Relaxed crystal structures

CsTi50 (I4/m), relaxed in PBEsol:
{"group": "I4/m", "cell": {"a": 13.557, "c": 9.412}, "sites": [["Cs", "2a", 0, 0, 0], ["Ti", "4e", 0, 0, 0.3575], ["Ti", "8h", 0.2439, 0.9494, 0], ["Ti", "8h", 0.2887, 0.1483, 0], ["Ti", "8h", 0.4603, 0.8851, 0], ["Ti", "8h", 0.347, 0.4143, 0], ["Ti", "16i", 0.154, 0.0941, 0.1934], ["Ti", "16i", 0.2445, 0.9344, 0.3432], ["Ti", "16i", 0.2921, 0.196, 0.3512], ["Ti", "16i", 0.4559, 0.8851, 0.3171]]}
